Relaxed crystal structures

NdHoZr2O7 (Imma), relaxed in r2SCAN:
{"group": "Imma", "cell": {"a": 7.477, "b": 7.482, "c": 10.589}, "sites": [["Nd", "4c", 0.25, 0.25, 0.25], ["Ho", "4a", 0, 0, 0], ["Zr", "4b", 0, 0, 0.5], ["Zr", "4d", 0.25, 0.25, 0.75], ["O", "4e", 0, 0.25, 0.1149], ["O", "4e", 0, 0.25, 0.4125], ["O", "4e", 0, 0.25, 0.8368], ["O", "16j", 0.2147, 0.0389, 0.6233]]}

LaNdZr2O7 (Imma), relaxed in r2SCAN:
{"group": "Imma", "cell": {"a": 7.619, "b": 7.599, "c": 10.763}, "sites": [["Nd", "4c", 0.25, 0.25, 0.25], ["La", "4a", 0, 0, 0], ["Zr", "4b", 0, 0, 0.5], ["Zr", "4d", 0.25, 0.25, 0.75], ["O", "4e", 0, 0.25, 0.1273], ["O", "4e", 0, 0.25, 0.4165], ["O", "4e", 0, 0.25, 0.8322], ["O", "16j", 0.207, 0.0411, 0.6258]]}

Dy2Zr2O7 (Fd-3m), relaxed in r2SCAN:
{"group": "Fd-3m", "origin": 2, "cell": {"a": 10.477}, "sites": [["Dy", "16c", 0, 0, 0], ["Zr", "16d", 0.5, 0.5, 0.5], ["O", "8a", 0.125, 0.125, 0.125], ["O", "48f", 0.4093, 0.125, 0.125]]}

BaPb4Zr5O15 (Cm), relaxed in r2SCAN:
{"group": "Cm", "cell": {"a": 5.972, "b": 5.906, "c": 20.938, "beta": 90.54}, "sites": [["Ba", "2a", -0.0028, 0, 0.0008], ["Pb", "2a", 0.0569, 0, 0.796], ["Pb", "2a", 0.0591, 0, 0.5968], ["Pb", "2a", 0.0601, 0, 0.3978], ["Pb", "2a", 0.0632, 0, 0.1992], ["Zr", "2a", 0.496, 0, 0.9046], ["Zr", "2a", 0.4987, 0, 0.1063], ["Zr", "2a", 0.5041, 0, 0.5064], ["Zr", "2a", 0.5032, 0, 0.7056], ["Zr", "2a", 0.5049, 0, 0.3071], ["O", "2a", 0.4565, 0, 0.409], ["O", "2a", 0.456, 0, 0.6081], ["O", "2a", 0.4568, 0, 0.21], ["O", "2a", 0.4568, 0, 0.8071], ["O", "2a", 0.4868, 0, 0.0102], ["O", "4b", 0.2195, 0.2353, 0.3135], ["O", "4b", 0.2193, 0.2357, 0.5128], ["O", "4b", 0.2187, 0.2358, 0.712], ["O", "4b", 0.2213, 0.2368, 0.1125], ["O", "4b", 0.233, 0.2469, 0.9129]]}
